Relaxed surfaces of HfS4Ga2 (P3m1)

Miller indices refer to the conventional cell with roughly a = 3.6 Å, c = 13.7 Å. A slab's termination, or an adsorbate's site, needn't be the most stable one. Unless it was free, the lattice is the bulk crystal's, which may come from another functional.

A (0001) slab (2 Ga, 1 Hf and 4 S atoms), relaxed in r2SCAN+rVV10 with the first 3 atoms held:
7
Lattice="3.6051 0 0 -1.8025 3.1221 0 0 0 25.6163" pbc="T T F"
S 0 2.081 10.398
S 0 0 13.56
Ga 0 2.081 14.619
S 1.803 1.041 7.501
Hf 0 0 8.949
Ga 0 2.081 17.056
S 0 0 18.117

A (11-20) slab (14 Ga, 7 Hf and 28 S atoms), relaxed in r2SCAN+rVV10:
49
Lattice="6.2442 0 0 0 13.7673 0 0 0 25.8152" pbc="T T F"
S 1.976 1.242 7.26
S 4.318 12.51 7.268
S 6.222 9.176 7.447
S 6.193 4.592 7.456
Hf 0.025 13.762 7.77
Ga 1.789 5.651 7.916
Ga 1.8 8.087 7.915
Hf 3.146 13.765 9.07
Ga 5.227 5.669 9.236
Ga 5.24 8.122 9.233
S 5.22 1.485 9.327
S 3.176 4.528 9.332
S 3.178 9.239 9.319
S 1.075 12.278 9.331
S 2.126 1.405 11.055
S 0.023 4.638 11.107
Ga 2.113 5.656 11.132
Ga 2.119 8.119 11.13
S 0.034 9.148 11.105
S 4.172 12.359 11.056
Hf 0.026 0.001 11.16
Hf 3.148 -0.001 12.908
S 5.235 1.471 12.908
S 3.166 4.595 12.908
Ga 5.245 5.683 12.908
Ga 5.251 8.109 12.908
S 3.167 9.184 12.908
S 1.06 12.297 12.908
Hf 0.026 0.001 14.655
S 0.023 4.638 14.708
Ga 2.113 5.656 14.683
Ga 2.119 8.119 14.685
S 0.034 9.148 14.71
S 2.126 1.405 14.76
S 4.172 12.359 14.759
S 5.22 1.485 16.488
S 3.176 4.528 16.483
S 3.178 9.239 16.496
S 1.075 12.278 16.484
Ga 5.227 5.669 16.58
Ga 5.24 8.122 16.582
Hf 3.146 13.765 16.745
Ga 1.789 5.651 17.899
Ga 1.8 8.087 17.901
Hf 0.025 13.762 18.045
S 6.193 4.592 18.359
S 6.222 9.176 18.368
S 4.318 12.51 18.547
S 1.976 1.242 18.555

A (01-13) slab (10 Ga, 5 Hf and 20 S atoms), relaxed in r2SCAN+rVV10 with the first 14 atoms held:
35
Lattice="3.6051 0 0 -1.8025 16.6513 0 0 0 26.8329" pbc="T T F"
Ga 0 9.043 11.589
S 1.803 5.566 12.696
S 0 11.089 12.714
S 0 14.865 12.663
Hf -1.803 16.649 12.708
S 1.803 1.781 12.754
Ga 0 7.027 12.96
Ga 1.803 10.799 14.17
S 1.803 16.621 15.244
Hf 1.803 1.754 15.289
S 0 3.537 15.335
S 0 7.322 15.277
S 1.803 12.845 15.296
Ga 1.803 8.783 15.542
S 1.803 4.1 6.481
S 0 11.291 7.262
Ga 0 4.847 7.507
S 0 7.26 7.597
S 0 14.68 7.602
Hf 1.803 12.805 7.81
Ga 1.803 7.343 9.031
S 0 4.025 9.798
Hf 0 14.91 10.068
S 0 0.023 10.166
S 1.803 9.41 10.163
S 1.803 13.075 10.235
Ga 1.803 5.347 10.36
Ga 0 12.677 16.735
Ga 0 10.396 17.621
S 1.803 1.772 17.836
Hf 0 3.631 17.761
S 1.803 8.973 17.956
S 1.803 5.121 18.409
S 0 14.167 18.361
Ga 1.803 15.717 18.992

A (10-16) slab (12 Ga, 6 Hf and 24 S atoms), relaxed in r2SCAN+rVV10 with the first 20 atoms held:
42
Lattice="3.6051 0 0 0 23.2475 0 0 0 27.916" pbc="T T F"
S 0 10.647 11.245
S 0 20.945 11.198
Ga 1.803 20.734 12.668
Ga 0 1.446 12.784
S 1.803 2.911 13.02
Hf 1.803 10.667 13.03
S 1.803 13.202 12.964
S 1.803 18.429 13.047
S 1.803 8.132 13.094
Ga 0 18.218 14.517
Ga 1.803 22.177 14.632
S 0 10.686 14.813
S 0 0.396 14.869
S 0 5.616 14.943
Hf 0 8.151 14.879
S 0 15.913 14.896
Ga 1.803 15.702 16.366
Ga 0 19.662 16.481
S 1.803 8.171 16.662
S 1.803 21.127 16.718
S 0 16.214 7.739
S 0 3.151 7.798
Ga 1.803 2.581 8.93
Hf 1.803 15.583 9.219
S 1.803 0.291 9.417
S 1.803 13.141 9.354
Ga 0 0.012 10.843
S 0 5.496 11.022
Ga 1.803 4.218 11.083
S 0 15.713 11.091
Hf 0 13.214 11.194
Hf 1.803 5.598 16.702
S 1.803 3.101 16.816
S 1.803 13.316 16.765
Ga 0 14.03 18.024
Ga 1.803 17.117 18.391
S 0 5.673 18.553
S 0 18.613 18.558
Hf 0 3.233 18.683
S 1.803 2.602 20.169
Ga 0 14.814 20.298
S 1.803 16.264 20.576
